Relaxed point defects in YTa3N6 (P21/m)

Each is one defect in a periodic cell, named by the atoms that it adds and removes. Nearby atoms may have rearranged, and its site needn't be the most stable one. Unless it was free, the lattice is the bulk crystal's, which may come from another functional.

W in place of one Y atom (N48Ta24WY7, charge +1), loosely relaxed in r2SCAN:
80
Lattice="-5.8451 0 -8.4467 8.5313 -6.3016 0.0018 -8.5313 -6.3016 -0.0018" pbc="T T T"
Ta -8.642 -8.498 -8.415
Ta -8.531 -5.49 -8.328
Ta -0.184 -5.47 -8.334
Ta -8.576 -2.465 -8.346
N -7.157 -7.092 -8.118
N -7.125 -3.94 -8.118
N 1.549 -6.987 -8.024
N -6.927 -10.551 -7.868
N -2.138 -5.495 -7.676
N -2.089 -2.336 -7.556
N -2.028 -8.716 -7.516
N -10.569 -5.525 -7.543
W 2.628 -5.727 -7.212
Y -5.825 -8.703 -6.765
Y -5.776 -5.531 -6.78
Y -5.776 -2.411 -6.719
N -4.041 -0.732 -6.516
N -3.986 -10.238 -6.446
N -3.891 -7.078 -6.441
N -3.902 -3.966 -6.435
N -8.365 -8.647 -6.316
N -8.29 -5.464 -6.265
N 0.257 -8.616 -6.247
N -0.305 -5.476 -6.17
Ta -2.933 -11.834 -5.713
Ta -2.601 -5.506 -5.731
Ta -2.771 -8.657 -5.638
Ta -2.755 -2.389 -5.616
N 2.23 -6.63 -5.35
Ta -8.381 -6.984 -4.969
Ta 0.238 -6.981 -4.969
Ta -8.318 -3.874 -4.99
Ta 0.222 -3.792 -5.017
N -6.299 -10.143 -4.921
N -6.268 -7.077 -4.95
N -6.232 -3.938 -4.87
N -10.422 -7.072 -4.655
N -1.826 -10.214 -4.629
N -1.839 -7.122 -4.565
N -1.841 -3.888 -4.57
N -3.998 -2.4 -3.856
N -3.971 -8.657 -3.778
N -3.976 -5.51 -3.793
N 4.583 -5.462 -3.826
Ta 2.523 -5.5 -3.578
Ta -6.029 -8.705 -3.472
N 0.533 -8.618 -3.499
Ta -6.032 -5.64 -3.529
N 0.496 -5.607 -3.469
N -8.123 -5.53 -3.518
N 0.405 -2.365 -3.528
Ta 2.519 -8.894 -3.311
Ta -3.064 -7.017 -2.861
Ta -2.968 -3.917 -2.765
Ta -2.984 -10.231 -2.745
Ta 5.241 -7.077 -2.736
N 2.901 -7.095 -2.374
N -6.073 -7.094 -2.151
N 2.561 -3.955 -2.216
N -6.065 -4.068 -2.085
N -1.932 -11.826 -1.955
N -1.853 -5.505 -2.011
N -1.915 -2.347 -1.951
N -1.829 -8.725 -1.921
Y -8.576 -7.122 -1.757
Y -0.041 -7.096 -1.66
Y 0.032 -3.954 -1.663
Y 0.034 -10.282 -1.647
N -3.783 -7.067 -0.911
N -3.786 -3.919 -0.878
N -3.736 -10.212 -0.818
N 4.813 -7.102 -0.741
N 1.344 -8.631 -0.372
N 1.329 -5.582 -0.392
N 1.292 -2.395 -0.332
N -7.32 -5.578 -0.238
Ta -5.789 -7.142 -0.111
Ta 2.703 -7.107 -0.077
Ta 2.729 -3.91 -0.112
Ta 2.815 -10.234 -0.025

W in place of one Y atom (N48Ta24WY7, charge +3), loosely relaxed in HSE06:
80
Lattice="-5.8451 0 -8.4467 8.5313 -6.3016 0.0018 -8.5313 -6.3016 -0.0018" pbc="T T T"
Ta -8.646 -8.492 -8.405
Ta -8.579 -5.48 -8.355
Ta -8.628 -2.455 -8.366
Ta -0.174 -5.495 -8.329
N -7.198 -7.068 -8.07
N -7.182 -3.982 -8.073
N 1.569 -6.987 -8.013
N -6.916 -10.565 -7.841
N -10.641 -5.523 -7.661
N -2.132 -5.53 -7.656
N -2.058 -8.709 -7.559
N -2.094 -2.332 -7.578
W 2.656 -5.715 -7.254
Y -5.723 -5.536 -6.799
Y -5.796 -8.724 -6.73
Y -5.759 -2.401 -6.709
N -3.94 -10.236 -6.456
N -3.886 -7.083 -6.455
N -3.979 -0.735 -6.52
N -3.883 -3.954 -6.449
N -8.423 -8.662 -6.255
N 0.201 -8.599 -6.26
N -8.593 -5.459 -6.211
N -0.303 -5.466 -6.147
Ta -11.23 -5.5 -5.703
Ta -2.573 -5.512 -5.698
Ta -2.78 -8.675 -5.649
Ta -2.732 -2.369 -5.637
N 2.232 -6.672 -5.343
Ta -8.378 -6.971 -5.002
N -6.304 -7.034 -4.982
Ta 0.19 -6.957 -4.954
Ta -8.337 -3.804 -5
Ta 0.217 -3.802 -4.968
N -6.288 -10.131 -4.904
N -6.28 -3.917 -4.902
N -1.857 -10.196 -4.586
N -10.431 -7.092 -4.607
N -1.847 -3.884 -4.554
N -1.854 -7.106 -4.545
N 4.616 -5.489 -3.904
N -4.011 -2.42 -3.877
N -3.988 -8.644 -3.829
N -3.975 -5.506 -3.827
Ta 2.571 -5.56 -3.694
N 0.495 -8.631 -3.515
Ta -6.065 -5.66 -3.539
N -8.129 -5.564 -3.504
N 0.522 -5.601 -3.458
N 0.431 -2.409 -3.472
Ta -6.028 -8.768 -3.394
Ta 2.51 -8.872 -3.333
Ta -3.126 -7.015 -2.841
Ta -3.028 -3.919 -2.788
Ta -3.192 -10.23 -2.705
Ta 5.231 -7.066 -2.741
N 2.934 -7.092 -2.39
N -5.989 -7.068 -2.192
N 2.85 -3.981 -2.241
N -6.04 -4.037 -2.136
N -1.911 -5.519 -2.008
N -2.002 -11.831 -1.933
N -1.906 -8.733 -1.898
N -1.95 -2.363 -1.947
Y -8.6 -7.137 -1.762
Y -0.051 -10.282 -1.694
Y -0.084 -7.112 -1.656
Y -0.021 -3.979 -1.627
N -3.794 -7.087 -0.883
N -3.791 -3.926 -0.861
N -3.706 -10.219 -0.719
N 4.801 -7.116 -0.737
N 1.324 -8.63 -0.398
N 1.338 -5.556 -0.419
N 1.311 -2.424 -0.391
N -7.352 -5.588 -0.287
Ta -5.79 -7.16 -0.082
Ta 2.709 -7.104 -0.085
Ta 2.753 -3.95 -0.07
Ta 2.778 -10.207 -0.035

W in place of one Y atom (N48Ta24WY7, charge +1), loosely relaxed in HSE06:
80
Lattice="-5.8451 0 -8.4467 8.5313 -6.3016 0.0018 -8.5313 -6.3016 -0.0018" pbc="T T T"
Ta -8.649 -8.488 -8.429
Ta -8.58 -2.469 -8.361
Ta -8.534 -5.49 -8.333
Ta -0.192 -5.475 -8.34
N -7.168 -7.095 -8.115
N -7.13 -3.94 -8.115
N 1.543 -7.003 -8.034
N -6.925 -10.575 -7.844
N -2.137 -5.495 -7.679
N -10.574 -5.525 -7.552
N -2.095 -2.329 -7.563
N -2.028 -8.716 -7.529
W 2.621 -5.75 -7.235
Y -5.82 -8.709 -6.758
Y -5.777 -5.542 -6.783
Y -5.773 -2.416 -6.722
N -4.037 -0.726 -6.513
N -3.963 -10.225 -6.441
N -3.871 -7.082 -6.439
N -3.892 -3.966 -6.437
N -8.375 -8.652 -6.314
N -8.289 -5.459 -6.265
N 0.248 -8.613 -6.243
N -0.327 -5.476 -6.159
Ta -2.931 -11.833 -5.716
Ta -2.588 -5.501 -5.731
Ta -2.754 -8.66 -5.643
Ta -2.743 -2.392 -5.615
N 2.214 -6.601 -5.367
Ta -8.374 -6.98 -4.982
Ta 0.243 -6.974 -4.967
Ta -8.314 -3.865 -4.994
Ta 0.223 -3.783 -5.011
N -6.305 -10.133 -4.907
N -6.274 -7.076 -4.948
N -6.237 -3.937 -4.87
N -10.425 -7.07 -4.663
N -1.82 -10.213 -4.618
N -1.837 -7.115 -4.554
N -1.836 -3.888 -4.563
N -3.995 -2.406 -3.86
N -3.967 -8.654 -3.78
N -3.974 -5.506 -3.795
N 4.585 -5.461 -3.829
Ta 2.524 -5.49 -3.582
Ta -6.03 -8.705 -3.462
N 0.542 -8.617 -3.499
Ta -6.04 -5.642 -3.53
N 0.509 -5.611 -3.462
N -8.118 -5.537 -3.52
N 0.41 -2.365 -3.525
Ta 2.52 -8.902 -3.308
Ta -3.076 -7.015 -2.873
Ta -2.965 -3.923 -2.764
Ta -2.99 -10.234 -2.738
Ta 5.22 -7.076 -2.738
N 2.929 -7.1 -2.396
N 2.575 -3.952 -2.211
N -6.073 -7.092 -2.15
N -6.07 -4.067 -2.085
N -1.854 -5.504 -2.009
N -1.927 -2.346 -1.951
N -1.946 -11.824 -1.948
N -1.836 -8.734 -1.913
Y -8.578 -7.126 -1.764
Y 0.039 -10.283 -1.65
Y -0.059 -7.101 -1.655
Y 0.034 -3.954 -1.656
N -3.783 -7.058 -0.912
N -3.784 -3.922 -0.875
N -3.733 -10.211 -0.803
N 4.802 -7.103 -0.739
N 1.346 -8.632 -0.37
N 1.329 -5.586 -0.395
N 1.297 -2.396 -0.332
N -7.319 -5.582 -0.247
Ta -5.793 -7.136 -0.108
Ta 2.696 -7.1 -0.067
Ta 2.737 -3.908 -0.101
Ta 2.816 -10.232 -0.016

W in place of one Y atom (N48Ta24WY7, charge +2, atomic moments summing to 0.7 μB), loosely relaxed in HSE06:
80
Lattice="-5.8451 0 -8.4467 8.5313 -6.3016 0.0018 -8.5313 -6.3016 -0.0018" pbc="T T T"
Ta -8.648 -8.481 -8.417
Ta -8.57 -5.478 -8.357
Ta -8.607 -2.458 -8.373
Ta -0.177 -5.498 -8.329
N -7.184 -7.074 -8.089
N -7.165 -3.971 -8.088
N 1.552 -7.006 -8.029
N -6.909 -10.581 -7.838
N -2.134 -5.525 -7.659
N -2.041 -8.709 -7.554
N -10.636 -5.529 -7.627
N -2.088 -2.332 -7.57
W 2.648 -5.749 -7.244
Y -5.749 -5.54 -6.8
Y -5.823 -8.72 -6.749
Y -5.789 -2.419 -6.723
N -3.893 -7.088 -6.452
N -3.991 -0.758 -6.504
N -3.94 -10.225 -6.447
N -3.898 -3.962 -6.447
N -8.377 -8.659 -6.281
N 0.226 -8.605 -6.252
N -8.508 -5.46 -6.229
N -0.315 -5.466 -6.149
Ta -2.806 -8.667 -5.671
Ta -11.24 -5.488 -5.677
Ta -2.573 -5.49 -5.703
Ta -2.794 -2.34 -5.66
N 2.225 -6.647 -5.354
N -6.294 -7.055 -4.963
Ta -8.374 -6.976 -4.995
Ta 0.191 -6.96 -4.957
Ta -8.334 -3.814 -4.992
Ta 0.213 -3.789 -4.986
N -6.298 -10.134 -4.906
N -6.271 -3.927 -4.88
N -1.851 -10.205 -4.597
N -10.424 -7.09 -4.617
N -1.849 -3.877 -4.563
N -1.848 -7.105 -4.549
N 4.609 -5.484 -3.892
N -4.016 -2.414 -3.856
N -3.984 -8.64 -3.813
N -3.977 -5.505 -3.813
Ta 2.557 -5.542 -3.679
N 0.503 -8.628 -3.505
Ta -6.059 -5.655 -3.535
N -8.13 -5.559 -3.509
N 0.522 -5.609 -3.46
N 0.422 -2.4 -3.488
Ta -6.027 -8.748 -3.419
Ta 2.506 -8.889 -3.311
Ta -3.091 -7.013 -2.853
Ta -2.992 -3.916 -2.801
Ta -3.178 -10.226 -2.697
Ta 5.219 -7.07 -2.735
N 2.923 -7.094 -2.391
N -6.038 -7.08 -2.174
N 2.807 -3.976 -2.239
N -6.076 -4.058 -2.109
N -1.881 -5.517 -2.009
N -1.997 -11.825 -1.937
N -1.897 -8.736 -1.903
N -1.939 -2.353 -1.944
Y -8.597 -7.137 -1.766
Y -0.037 -10.29 -1.677
Y -0.072 -7.109 -1.655
Y -0.007 -3.975 -1.638
N -3.8 -7.07 -0.897
N -3.793 -3.925 -0.876
N -3.712 -10.216 -0.725
N 4.791 -7.109 -0.74
N 1.326 -8.632 -0.389
N 1.334 -5.562 -0.416
N 1.305 -2.428 -0.374
N -7.338 -5.598 -0.27
Ta -5.799 -7.156 -0.095
Ta 2.704 -7.104 -0.084
Ta 2.746 -3.94 -0.077
Ta 2.79 -10.218 -0.029

S in place of one N atom (N47STa24Y8, charge +1), loosely relaxed in r2SCAN:
80
Lattice="-5.8451 0 -8.4467 8.5313 -6.3016 0.0018 -8.5313 -6.3016 -0.0018" pbc="T T T"
Ta -8.595 -5.49 -8.355
Ta -0.064 -5.493 -8.372
Ta -8.556 -8.615 -8.345
Ta -8.549 -2.368 -8.348
N -7.157 -7.124 -8.066
N -7.166 -3.916 -8.065
N -7.127 -10.247 -8.041
N 1.402 -7.103 -8.035
N -2.091 -5.51 -7.678
N -2.037 -8.712 -7.589
N -10.574 -8.613 -7.588
N -10.569 -5.509 -7.574
Y -5.708 -8.661 -6.817
Y 2.759 -5.513 -6.792
Y -5.704 -2.365 -6.814
Y -5.9 -5.51 -6.601
N -3.895 -10.241 -6.476
N -3.847 -7.088 -6.476
N -3.844 -3.923 -6.474
N -3.9 -0.765 -6.475
N -0.075 -8.657 -6.156
N -8.597 -8.64 -6.167
N -8.439 -5.507 -6.186
N -0.098 -5.497 -6.196
Ta -11.244 -5.531 -5.67
Ta -2.64 -5.526 -5.728
Ta -2.613 -8.676 -5.625
Ta -2.612 -2.375 -5.617
N -6.301 -10.216 -4.985
N -6.298 -7.098 -4.961
N 2.227 -7.071 -4.976
Ta 0.174 -7.017 -4.977
N -6.299 -3.882 -4.979
Ta 0.177 -3.88 -4.982
Ta -8.35 -7.027 -4.924
Ta -8.364 -3.877 -4.941
N -1.867 -10.258 -4.527
N -10.403 -7.066 -4.531
N -1.865 -7.076 -4.506
N -1.862 -3.939 -4.503
N -3.988 -8.68 -3.961
N -4.019 -5.524 -3.965
N -3.991 -2.365 -3.961
N 4.52 -5.522 -3.946
Ta -6.023 -8.744 -3.522
Ta 2.5 -8.709 -3.518
Ta 2.511 -5.578 -3.476
N 0.444 -5.542 -3.485
N 0.451 -2.377 -3.464
N 0.449 -8.712 -3.45
Ta -6.025 -5.574 -3.429
N -8.082 -5.546 -3.439
Ta -3.256 -10.238 -2.758
Ta -3.302 -7.081 -2.777
Ta 5.273 -7.08 -2.755
Ta -3.311 -3.941 -2.779
N -5.68 -7.121 -2.291
N 2.875 -7.104 -2.274
N 2.868 -3.951 -2.273
N -5.687 -3.945 -2.303
N -2.006 -11.824 -1.989
N -2.018 -8.687 -2.004
N -2.03 -5.523 -2.003
N -2.021 -2.357 -2.003
Y -0.271 -7.17 -1.798
Y -0.28 -3.872 -1.809
Y -0.106 -10.254 -1.646
Y -0.108 -0.789 -1.644
N -3.723 -10.213 -0.787
N -3.771 -7.081 -0.802
N 4.807 -7.108 -0.786
N -3.776 -3.942 -0.808
N 1.372 -8.702 -0.438
N -7.186 -5.511 -0.447
S 1.147 -5.51 -0.433
N 1.37 -2.314 -0.435
Ta 2.753 -10.286 -0.073
Ta 2.868 -7.24 -0.063
Ta -5.779 -7.068 -0.076
Ta 2.874 -3.805 -0.061

S in place of one N atom (N47STa24Y8, charge -1), loosely relaxed in r2SCAN:
80
Lattice="-5.8451 0 -8.4467 8.5313 -6.3016 0.0018 -8.5313 -6.3016 -0.0018" pbc="T T T"
Ta -8.61 -8.65 -8.352
Ta -0.047 -5.513 -8.352
Ta -8.609 -2.356 -8.351
N -7.118 -7.115 -8.154
N -7.094 -3.918 -8.158
N -7.185 -10.236 -8.108
N 1.354 -7.079 -8.108
N -2.062 -8.686 -7.557
N -10.598 -8.639 -7.57
N -2.049 -5.516 -7.578
S -10.374 -5.504 -7.386
Y -5.859 -8.665 -6.787
Y 2.637 -5.519 -6.805
Y -5.852 -2.363 -6.791
Y -5.727 -5.509 -6.7
N -4.024 -10.229 -6.391
N -3.947 -7.087 -6.432
N -3.942 -3.925 -6.43
N -4.013 -0.781 -6.397
N 0.204 -8.682 -6.286
N -8.366 -8.619 -6.267
N -8.128 -5.498 -6.241
N 0.115 -5.499 -6.244
Ta -2.806 -8.731 -5.703
Ta -2.665 -5.529 -5.688
Ta -2.776 -2.339 -5.707
Ta -3.101 -11.843 -5.346
Ta 0.184 -7.063 -4.981
Ta -8.312 -6.982 -4.985
Ta -8.329 -3.9 -4.983
Ta 0.189 -3.855 -4.99
N -6.287 -10.221 -4.934
N -6.254 -7.082 -4.921
N 2.255 -7.072 -4.921
N -6.244 -3.906 -4.924
N -1.866 -10.269 -4.621
N -10.406 -7.067 -4.619
N -1.855 -7.112 -4.649
N -1.863 -3.919 -4.642
N -3.991 -8.664 -3.761
N -3.982 -5.514 -3.799
N -3.992 -2.353 -3.755
N 4.486 -5.508 -3.64
Ta -6.069 -8.749 -3.487
N 0.406 -8.686 -3.528
Ta 2.473 -8.701 -3.503
Ta -6.052 -5.562 -3.463
N -8.114 -5.526 -3.504
N 0.393 -5.534 -3.527
N 0.414 -2.38 -3.517
Ta 2.396 -5.589 -3.434
Ta -3.07 -7.081 -2.78
Ta -3.095 -3.941 -2.79
Ta -3.022 -10.162 -2.695
Ta -2.994 -0.846 -2.685
N -6.079 -7.102 -2.208
N 2.433 -7.106 -2.157
N -6.076 -3.949 -2.204
N 2.456 -3.944 -2.17
N -1.864 -11.821 -1.976
N -1.849 -8.674 -2.004
N -1.813 -5.516 -2.046
N -1.848 -2.353 -1.999
Y -0.02 -10.238 -1.673
Y -8.547 -7.076 -1.676
Y 0.02 -7.101 -1.686
Y 0.02 -3.923 -1.695
N -3.817 -10.226 -0.872
N -3.802 -7.11 -0.944
N 4.703 -7.1 -0.879
N -3.788 -3.923 -0.937
N 1.294 -8.675 -0.322
N -7.205 -5.511 -0.311
N 1.319 -5.505 -0.308
N 1.304 -2.352 -0.326
Ta 2.671 -10.179 -0.172
Ta -5.858 -7.149 -0.174
Ta 2.716 -7.081 -0.082
Ta 2.718 -3.965 -0.086
Ta -2.421 -5.491 -0.031

S in place of one N atom (N47STa24Y8, atomic moments summing to 0.8 μB), loosely relaxed in r2SCAN:
80
Lattice="-5.8451 0 -8.4467 8.5313 -6.3016 0.0018 -8.5313 -6.3016 -0.0018" pbc="T T T"
Ta -8.612 -8.637 -8.37
Ta -0.048 -5.499 -8.369
Ta -8.612 -2.352 -8.365
N -7.112 -7.118 -8.151
N -7.087 -3.915 -8.158
N -7.181 -10.244 -8.103
N 1.357 -7.082 -8.102
N -2.064 -8.687 -7.577
N -10.596 -8.642 -7.585
N -2.047 -5.517 -7.599
S -10.354 -5.507 -7.388
Y -5.842 -8.661 -6.799
Y 2.641 -5.513 -6.818
Y -5.832 -2.36 -6.797
Y -5.712 -5.508 -6.7
N -4.007 -10.232 -6.392
N -3.926 -7.084 -6.438
N -3.92 -3.926 -6.439
N -3.994 -0.775 -6.41
N 0.166 -8.682 -6.277
N -8.395 -8.614 -6.267
N -8.124 -5.498 -6.235
N 0.073 -5.5 -6.236
Ta -2.766 -8.726 -5.706
Ta -2.647 -5.531 -5.7
Ta -2.738 -2.34 -5.703
Ta -3.101 -11.835 -5.364
N -6.287 -10.214 -4.953
Ta 0.192 -7.055 -4.998
Ta -8.315 -6.982 -4.988
Ta -8.323 -3.904 -4.994
Ta 0.191 -3.844 -5.002
N -6.243 -7.08 -4.928
N 2.254 -7.06 -4.937
N -6.238 -3.892 -4.945
N -1.86 -10.267 -4.614
N -10.397 -7.058 -4.619
N -1.851 -7.116 -4.645
N -1.859 -3.914 -4.63
N -3.986 -8.667 -3.774
N -3.976 -5.518 -3.811
N -3.984 -2.349 -3.78
N 4.49 -5.509 -3.652
Ta -6.06 -8.765 -3.501
N 0.417 -8.692 -3.523
Ta 2.474 -8.732 -3.509
Ta -6.046 -5.602 -3.463
N -8.104 -5.529 -3.499
N 0.399 -5.539 -3.525
N 0.417 -2.384 -3.519
Ta 2.401 -5.604 -3.428
Ta -3.065 -7.069 -2.787
Ta -3.122 -3.925 -2.808
Ta -3.043 -10.155 -2.712
Ta 5.54 -7.133 -2.69
N -6.061 -7.111 -2.212
N 2.457 -7.111 -2.175
N -6.025 -3.951 -2.222
N 2.479 -3.947 -2.187
N -1.814 -5.528 -2.051
N -1.868 -11.827 -1.981
N -1.854 -8.679 -2.005
N -1.858 -2.353 -2.006
Y -0.026 -10.244 -1.683
Y -8.54 -7.082 -1.675
Y 0.022 -7.108 -1.694
Y 0.015 -3.924 -1.708
N -3.81 -10.23 -0.872
N -3.801 -7.113 -0.948
N 4.711 -7.106 -0.877
N -3.768 -3.932 -0.93
N 1.306 -8.683 -0.334
N -7.196 -5.504 -0.326
N 1.326 -5.509 -0.32
N 1.31 -2.355 -0.336
Ta 2.681 -10.197 -0.178
Ta -5.845 -7.158 -0.168
Ta 2.727 -7.09 -0.087
Ta 2.723 -3.969 -0.089
Ta -2.407 -5.486 -0.043

S in place of one N atom (N47STa24Y8, charge +1), relaxed in HSE06:
80
Lattice="-5.8451 0 -8.4467 8.5313 -6.3016 0.0018 -8.5313 -6.3016 -0.0018" pbc="T T T"
Ta -8.601 -5.492 -8.359
Ta -0.073 -5.495 -8.374
Ta -8.56 -8.614 -8.346
Ta -8.554 -2.37 -8.35
N -7.166 -7.124 -8.061
N -7.176 -3.915 -8.061
N -7.133 -10.246 -8.036
N 1.396 -7.103 -8.029
N -2.093 -5.511 -7.683
N -2.036 -8.717 -7.59
N -10.571 -8.609 -7.588
N -10.569 -5.51 -7.58
Y -5.768 -11.813 -6.797
Y -5.693 -8.66 -6.826
Y -5.689 -2.365 -6.825
Y -5.903 -5.508 -6.603
N -3.884 -10.246 -6.479
N -3.833 -7.09 -6.482
N -3.83 -3.924 -6.481
N -3.89 -0.762 -6.48
N -8.619 -8.639 -6.153
N -8.446 -5.505 -6.178
N -0.114 -5.496 -6.186
N -0.1 -8.655 -6.142
Ta -11.235 -5.531 -5.675
Ta -2.634 -5.526 -5.733
Ta -2.601 -8.675 -5.622
Ta -2.602 -2.374 -5.613
N -6.307 -10.212 -4.982
N -6.302 -7.092 -4.962
N 2.222 -7.071 -4.974
Ta 0.174 -7.011 -4.975
N -6.305 -3.882 -4.979
Ta 0.176 -3.875 -4.981
Ta -8.349 -7.022 -4.921
Ta -8.365 -3.871 -4.938
N -1.869 -10.258 -4.528
N -10.405 -7.067 -4.531
N -1.866 -7.076 -4.51
N -1.864 -3.941 -4.506
N -3.985 -8.679 -3.961
N -4.02 -5.523 -3.966
N -3.989 -2.364 -3.96
N 4.521 -5.52 -3.947
Ta -6.022 -8.748 -3.524
Ta 2.501 -8.712 -3.519
Ta 2.515 -5.581 -3.479
N 0.451 -5.546 -3.487
N 0.457 -2.387 -3.457
N 0.456 -8.711 -3.443
N -8.073 -5.55 -3.435
Ta -6.021 -5.578 -3.425
Ta -3.265 -10.238 -2.755
Ta -3.313 -7.08 -2.777
Ta 5.264 -7.082 -2.753
Ta -3.321 -3.943 -2.779
N -5.655 -7.123 -2.306
N 2.898 -7.102 -2.288
N 2.891 -3.955 -2.287
N -5.661 -3.946 -2.317
N -2.02 -11.822 -1.982
N -2.031 -8.68 -1.998
N -2.046 -5.521 -2.001
N -2.033 -2.361 -1.997
Y -0.289 -7.165 -1.795
Y -0.299 -3.878 -1.807
Y -0.117 -10.254 -1.639
Y -0.118 -0.793 -1.637
N -3.722 -10.211 -0.785
N -3.773 -7.08 -0.8
N 4.807 -7.109 -0.784
N -3.779 -3.942 -0.806
N -7.179 -5.512 -0.456
N 1.385 -8.708 -0.443
S 1.152 -5.51 -0.441
N 1.384 -2.31 -0.442
Ta 2.754 -10.288 -0.07
Ta 2.872 -7.243 -0.059
Ta -5.777 -7.065 -0.075
Ta 2.877 -3.801 -0.057

S in place of one N atom (N47STa24Y8, atomic moments summing to 0.7 μB), loosely relaxed in HSE06:
80
Lattice="-5.8451 0 -8.4467 8.5313 -6.3016 0.0018 -8.5313 -6.3016 -0.0018" pbc="T T T"
Ta -0.067 -5.5 -8.37
Ta -8.557 -8.618 -8.343
Ta -8.593 -5.5 -8.344
Ta -8.549 -2.379 -8.341
N -7.135 -10.242 -8.053
N -7.163 -7.124 -8.08
N -7.171 -3.909 -8.078
N 1.396 -7.099 -8.042
N -2.087 -5.512 -7.681
N -2.034 -8.72 -7.581
N -10.57 -8.61 -7.58
N -10.559 -5.514 -7.55
Y -5.71 -8.667 -6.822
Y 2.741 -5.515 -6.795
Y -5.706 -2.37 -6.818
Y -5.913 -5.511 -6.605
N -3.908 -10.245 -6.477
N -3.841 -7.093 -6.477
N -3.839 -3.926 -6.479
N -3.917 -0.768 -6.479
N -0.054 -8.657 -6.159
N -8.57 -8.643 -6.178
N -8.376 -5.506 -6.205
N -0.08 -5.496 -6.194
Ta -11.296 -5.526 -5.675
Ta -2.644 -5.522 -5.742
Ta -2.612 -8.672 -5.624
Ta -2.62 -2.365 -5.617
N -6.304 -10.217 -4.974
N -6.297 -7.1 -4.952
N 2.224 -7.073 -4.967
Ta 0.178 -7.024 -4.977
N -6.296 -3.889 -4.966
Ta 0.178 -3.868 -4.978
Ta -8.346 -7.018 -4.919
Ta -8.363 -3.891 -4.932
N -1.867 -10.263 -4.543
N -10.401 -7.064 -4.547
N -1.866 -7.078 -4.519
N -1.863 -3.938 -4.518
N -3.988 -8.675 -3.955
N -4.02 -5.52 -3.957
N -3.992 -2.363 -3.958
N 4.517 -5.519 -3.936
Ta -6.02 -8.745 -3.531
N 0.455 -8.701 -3.458
Ta 2.5 -8.712 -3.524
Ta 2.508 -5.58 -3.475
N -8.082 -5.536 -3.456
N 0.451 -5.542 -3.485
N 0.453 -2.379 -3.475
Ta -6.016 -5.57 -3.437
Ta -3.302 -7.083 -2.771
Ta -3.303 -3.943 -2.77
Ta -3.253 -10.245 -2.748
Ta 5.277 -7.084 -2.747
N -5.705 -7.117 -2.284
N 2.87 -7.103 -2.268
N 2.859 -3.952 -2.271
N -5.709 -3.946 -2.291
N -2.008 -11.82 -1.984
N -2.023 -8.678 -2.009
N -2.033 -5.519 -2.004
N -2.022 -2.361 -2.005
Y -0.271 -7.168 -1.798
Y -0.274 -3.866 -1.802
Y -0.103 -10.254 -1.645
Y -0.105 -0.783 -1.642
N -3.73 -10.209 -0.785
N -3.777 -7.076 -0.807
N 4.803 -7.113 -0.784
N -3.779 -3.944 -0.809
N 1.387 -8.702 -0.429
N -7.179 -5.514 -0.442
S 1.146 -5.513 -0.423
N 1.382 -2.322 -0.429
Ta 2.752 -10.292 -0.077
Ta 2.869 -7.25 -0.061
Ta -5.78 -7.056 -0.083
Ta 2.869 -3.79 -0.059

Hf in place of one Y atom (HfN48Ta24Y7, charge +1), loosely relaxed in r2SCAN:
80
Lattice="-5.8451 0 -8.4467 8.5313 -6.3016 0.0018 -8.5313 -6.3016 -0.0018" pbc="T T T"
Ta -8.611 -8.605 -8.359
Ta -8.581 -5.492 -8.363
Ta -0.054 -5.5 -8.35
Ta -8.605 -2.376 -8.353
N -7.164 -7.085 -8.065
N -7.163 -3.955 -8.064
N -7.051 -10.36 -7.976
N 1.471 -6.999 -7.991
N -2.086 -8.694 -7.59
N -10.608 -5.515 -7.645
N -2.082 -5.518 -7.649
N -2.088 -2.339 -7.587
Hf -5.742 -11.825 -6.968
Y -5.776 -8.674 -6.78
Y -5.747 -5.507 -6.808
Y -5.773 -2.356 -6.771
N -3.96 -10.281 -6.489
N -3.88 -7.069 -6.459
N -3.881 -3.946 -6.456
N -3.96 -0.727 -6.497
N -8.51 -8.651 -6.212
N 0.025 -8.641 -6.21
N -8.576 -5.491 -6.193
N -0.179 -5.492 -6.156
Ta -2.683 -8.666 -5.65
Ta -11.218 -5.524 -5.704
Ta -2.605 -5.523 -5.706
Ta -2.682 -2.391 -5.644
N 2.247 -6.95 -5.092
N -6.277 -10.255 -5.007
Ta -8.371 -7.009 -4.967
N -6.293 -7.045 -4.989
Ta 0.179 -7.009 -4.958
Ta -8.35 -3.859 -4.968
N -6.285 -3.918 -4.959
Ta 0.198 -3.861 -4.968
N -1.874 -10.226 -4.568
N -10.416 -7.092 -4.571
N -1.867 -7.107 -4.54
N -1.856 -3.909 -4.536
N -3.992 -8.662 -3.903
N -3.971 -5.516 -3.882
N 4.579 -5.514 -3.907
N -3.997 -2.392 -3.904
Ta 2.534 -5.601 -3.598
Ta -6.017 -8.75 -3.464
N 0.457 -8.668 -3.486
N -8.102 -5.55 -3.473
Ta -6.035 -5.619 -3.54
N 0.468 -5.556 -3.459
N 0.453 -2.409 -3.481
Ta 2.507 -8.781 -3.431
Ta -3.178 -7.067 -2.774
Ta -3.154 -3.934 -2.772
Ta -3.217 -10.237 -2.74
Ta 5.289 -7.071 -2.74
N 2.828 -7.102 -2.304
N 2.807 -3.958 -2.268
N -5.861 -7.1 -2.246
N -5.884 -3.986 -2.225
N -1.979 -11.829 -1.981
N -1.948 -8.691 -1.964
N -1.949 -5.527 -1.99
N -1.951 -2.359 -1.968
Y -0.075 -10.25 -1.662
Y -0.076 -7.094 -1.66
Y -0.065 -3.947 -1.656
Y -0.078 -0.798 -1.665
N -3.736 -10.224 -0.775
N -3.779 -7.106 -0.834
N 4.787 -7.108 -0.773
N -3.774 -3.923 -0.835
N 1.318 -8.638 -0.407
N 1.329 -5.515 -0.413
N 1.318 -2.377 -0.4
N -7.298 -5.515 -0.325
Ta 2.752 -10.249 -0.075
Ta -5.792 -7.128 -0.082
Ta 2.744 -7.109 -0.088
Ta 2.754 -3.962 -0.083
